Relaxed structures: P63/mmc Sr(10-11) on P4/mmm TiAlN2(110) [rock salt (100)]

2 cells of Sr(10-11) on 4 of TiAlN2(110), with [1-210] along [001]; the film is strained by +3.2% and −1.6% in the plane and −0.6% along its normal. The learned potential PET-MAD placed the film on the substrate, for up to three pairs of terminations. DFT then relaxed up to 6 Å on each side of the interface, with the rest of the substrate held and the rest of the film rigid, and the same atoms of each slab alone.

The interface (Al24N48Sr16Ti24), relaxed in r2SCAN+rVV10:
112
Lattice="0 4.2066 0 -16.5371 0 0 0 0 38.4" pbc="T T F"
N -14.471 2.101 7.64
N -10.337 2.101 7.64
N -6.203 2.101 7.64
N -2.069 2.101 7.64
N -12.405 4.206 7.834
N -8.271 4.206 7.834
N -4.136 4.206 7.834
N -0.002 4.206 7.834
Al -14.47 0.001 7.857
Al -10.335 0.001 7.857
Al -6.201 0.001 7.857
Al -2.067 0.001 7.857
Ti -12.404 2.103 7.854
Ti -8.27 2.103 7.854
Ti -4.135 2.103 7.854
Ti -0.001 2.103 7.854
Al -12.403 0 9.846
Al -8.268 0 9.846
Al -4.134 0 9.846
Al 0 0 9.846
N -12.405 2.102 9.818
N -8.271 2.102 9.818
N -4.137 2.102 9.818
N -0.002 2.102 9.818
N -14.472 0 9.864
N -10.337 0 9.864
N -6.203 0 9.864
N -2.069 0 9.864
Ti -14.472 2.101 9.863
Ti -10.338 2.101 9.863
Ti -6.204 2.101 9.863
Ti -2.069 2.101 9.863
Al -14.469 0.001 11.906
N -12.404 0.001 11.895
Al -10.335 0.001 11.906
N -8.269 0.001 11.895
Al -6.201 0.001 11.906
N -4.135 0.001 11.895
Al -2.066 0.001 11.906
N -0.001 0.001 11.895
N -14.472 2.103 11.906
Ti -12.404 2.102 11.884
N -10.337 2.103 11.906
Ti -8.27 2.102 11.884
N -6.203 2.103 11.906
Ti -4.135 2.102 11.884
N -2.069 2.103 11.906
Ti -0.001 2.102 11.884
N -10.337 0.001 13.959
Al -8.27 0.003 13.958
N -6.202 0.002 13.959
Al -4.135 0 13.959
Ti -14.471 2.102 13.996
N -12.404 2.103 13.952
Ti -10.337 2.104 13.996
N -8.27 2.106 13.951
Ti -6.203 2.105 13.996
N -4.136 2.103 13.952
Ti -2.068 2.102 13.996
N -0.001 2.1 13.951
N -14.471 4.204 13.959
Al -12.403 4.206 13.959
N -2.069 4.205 13.959
Al -0.001 4.203 13.958
Al -10.337 0.001 16.017
N -8.27 0.008 15.999
Al -6.202 0.003 16.015
N -4.134 0 16.003
N -14.471 2.098 16.038
Ti -12.403 2.102 16.036
N -10.337 2.106 16.039
Ti -8.271 2.113 16.032
N -6.202 2.108 16.039
Ti -4.134 2.103 16.036
N -2.069 2.1 16.039
Ti -0.002 2.093 16.032
Al -14.47 4.203 16.015
N -12.403 4.206 16.003
Al -2.068 4.205 16.017
N -0.001 4.198 15.998
N -10.334 0.004 17.988
Al -8.268 0.029 18.013
N -6.206 0.008 17.986
Al -4.136 0.001 18.022
Ti -14.477 2.101 18.017
Ti -10.332 2.099 18.019
Ti -6.208 2.105 18.017
Ti -2.063 2.107 18.019
N -14.475 4.198 17.986
Al -12.405 4.204 18.022
N -2.065 4.202 17.988
Al 0 4.177 18.012
N -12.405 2.101 18.292
N -8.269 2.128 18.296
N -4.137 2.104 18.292
N 0 2.078 18.295
Sr -12.389 2.1 20.943
Sr -4.121 2.091 20.944
Sr -0.039 1.685 20.997
Sr -8.307 2.515 20.997
Sr -6.134 0.47 24.044
Sr -14.402 3.719 24.042
Sr -10.413 0.87 24.342
Sr -2.145 3.328 24.342
Sr -16.288 1.043 27.23
Sr -8.019 3.147 27.23
Sr -4.152 1.056 27.692
Sr -12.42 3.159 27.692
Sr -9.915 1.046 30.457
Sr -1.647 3.15 30.457
Sr -14.316 1.059 30.857
Sr -6.048 3.163 30.857

The strained slab of P63/mmc Sr(10-11) alone (Sr16), relaxed in r2SCAN+rVV10:
16
Lattice="0 4.2066 0 -16.5371 0 0 0 0 24" pbc="T T F"
Sr -12.562 1.046 6.967
Sr -4.293 3.149 6.967
Sr -0.428 1.037 7.367
Sr -8.697 3.14 7.367
Sr -6.192 1.046 10.137
Sr -14.46 3.149 10.137
Sr -10.572 1.041 10.591
Sr -2.304 3.144 10.591
Sr -16.308 1.041 13.406
Sr -8.04 3.144 13.406
Sr -4.172 1.054 13.869
Sr -12.441 3.157 13.869
Sr -9.936 1.044 16.633
Sr -1.667 3.147 16.633
Sr -14.337 1.057 17.033
Sr -6.068 3.16 17.033
